Hf4SbAs (Cmcm)

Hf4SbAs was modelled from Ti2As (I4/mmm; itself a constructed crystal) by replacing Ti by Hf, then replacing 50% of the As by Sb in an ordered pattern.

Method
Structure relaxed by r2SCAN in the program VASP. Also run on that structure: SG4 (VASP). Relaxed separately: PBEsol (GPAW) and the machine-learned potential PET-MAD-S 1.6.

Computing times, on virtual CPUs of a shared AMD EPYC server
Method | k-points | One run
r2SCAN (VASP) | 6×6×6 | not given
r2SCAN (GPAW) | 6×6×6 | 14 min on 8 CPUs
PBEsol (GPAW) | 6×6×6 | 5.6 min on 8 CPUs
SG4 (VASP) | 6×6×6 | not given
PET-MAD-S 1.6 | n/a | under 1 s on 1 CPU
One run is the wall time to compute the 12-atom cell from scratch, at fixed geometry with those k-points, plus any analysis of its bands, orbitals and charges, which differs between methods.

SG4 is a GGA for solids, built on the semiclassical atom's expansion to fourth order. The density of states is a broadened average over interpolated bands, and can be 20% or more from the value at the Fermi level itself.

Structure
The crystal is orthorhombic (Cmcm). Its primitive cell in extended XYZ format, in Å:
12
Lattice="4.0095 4.0095 0 4.0212 -4.0212 0 2.0047 2.0047 -7.6042" pbc="T T T"
Hf 4.012 2.002 0
Hf 4.018 -2.013 0
Hf 6.023 -0.009 0
Hf 2.008 -0.003 0
Hf 2.005 2.005 -4.989
Hf 6.02 1.999 -4.867
Hf 4.015 -0.006 -2.615
Hf 4.009 4.009 -2.737
Sb 2.005 2.005 -2.148
Sb 4.015 -0.006 -5.456
As 6.02 1.999 -2.085
As 4.009 4.009 -5.519

Stability
At 0 K, PET-MAD-S 1.6 finds a vibration that is very soft or unstable. Its r2SCAN energy of mixing from Hf2As and Hf2Sb in the I4/mmm structure is +38 meV/atom.

Properties
Property | r2SCAN | PBEsol | PET-MAD-S 1.6 | SG4
Formation energy (eV/atom) | −0.604 | −0.600 | −0.609 | n/a
Volume per atom (Å³) | 20.43 | 20.09 | 20.41 | n/a
Bulk modulus (GPa) | n/a | n/a | 123 | n/a
Density of states within 0.4 eV of E_F (states/eV per atom) | 0.54 | 0.59 | n/a | 0.59

It has no band gap in r2SCAN, and the states at the Fermi level are mainly Hf d.